Relaxed structures: Li2SrSnTe2Se2

In Li2SrSnTe2Se2, every Sr atom was replaced by Ca or Ba. Each began in the structure of Li2SrSnTe2Se2, and the atoms and the lattice relaxed within its symmetry.

Li2SrSnTe2Se2 (Fmm2), relaxed in PBEsol (our DFT code):
{"group": "Fmm2", "cell": {"a": 9.872, "b": 10.634, "c": 8.303}, "sites": [["Li", "8b", 0.25, 0.25, 0.3024], ["Se", "8d", 0.2097, 0, 0.3026], ["Sn", "4a", 0, 0, 0.4797], ["Sr", "4a", 0, 0, 0.9884], ["Te", "8c", 0, 0.2147, 0.661]]}

Li2SrSnTe2Se2 (Fmm2), relaxed in TM (VASP):
{"group": "Fmm2", "cell": {"a": 9.896, "b": 10.678, "c": 8.307}, "sites": [["Li", "8b", 0.25, 0.25, 0.3012], ["Se", "8d", 0.2096, 0, 0.3047], ["Sn", "4a", 0, 0, 0.4802], ["Sr", "4a", 0, 0, 0.9887], ["Te", "8c", 0, 0.2143, 0.6597]]}

Li2CaSnTe2Se2 (Fmm2), relaxed in TM (VASP):
{"group": "Fmm2", "cell": {"a": 9.299, "b": 10.708, "c": 8.159}, "sites": [["Ca", "4a", 0, 0, 0.9807], ["Li", "8b", 0.25, 0.25, 0.339], ["Se", "8d", 0.2178, 0, 0.2915], ["Sn", "4a", 0, 0, 0.4785], ["Te", "8c", 0, 0.2241, 0.6399]]}

Li2BaSnTe2Se2 (Fmm2), relaxed in r2SCAN (our DFT code):
{"group": "Fmm2", "cell": {"a": 10.245, "b": 10.825, "c": 8.81}, "sites": [["Ba", "4a", 0, 0, 0.9966], ["Li", "8b", 0.25, 0.25, 0.2773], ["Se", "8d", 0.2028, 0, 0.3185], ["Sn", "4a", 0, 0, 0.484], ["Te", "8c", 0, 0.2067, 0.6639]]}

Li2BaSnTe2Se2 (Fmm2), held on the lattice of Li2SrSnTe2Se2, relaxed in PBEsol (our DFT code):
{"group": "Fmm2", "cell": {"a": 9.872, "b": 10.633, "c": 8.304}, "sites": [["Ba", "4a", 0, 0, 0.9881], ["Li", "8b", 0.25, 0.25, 0.2999], ["Se", "8d", 0.2085, 0, 0.3039], ["Sn", "4a", 0, 0, 0.4807], ["Te", "8c", 0, 0.2132, 0.6619]]}

Li2BaSnTe2Se2 (Fmm2), held on the lattice of Li2SrSnTe2Se2, relaxed in r2SCAN (our DFT code):
{"group": "Fmm2", "cell": {"a": 10.06, "b": 10.671, "c": 8.587}, "sites": [["Ba", "4a", 0, 0, 0.9935], ["Li", "8b", 0.25, 0.25, 0.2845], ["Se", "8d", 0.2054, 0, 0.314], ["Sn", "4a", 0, 0, 0.4829], ["Te", "8c", 0, 0.2096, 0.6633]]}

Li2BaSnTe2Se2 (Fmm2), held on the lattice of Li2SrSnTe2Se2, relaxed in TM (VASP):
{"group": "Fmm2", "cell": {"a": 9.898, "b": 10.682, "c": 8.31}, "sites": [["Ba", "4a", 0, 0, 0.9876], ["Li", "8b", 0.25, 0.25, 0.3008], ["Se", "8d", 0.2081, 0, 0.3053], ["Sn", "4a", 0, 0, 0.4807], ["Te", "8c", 0, 0.2128, 0.6597]]}
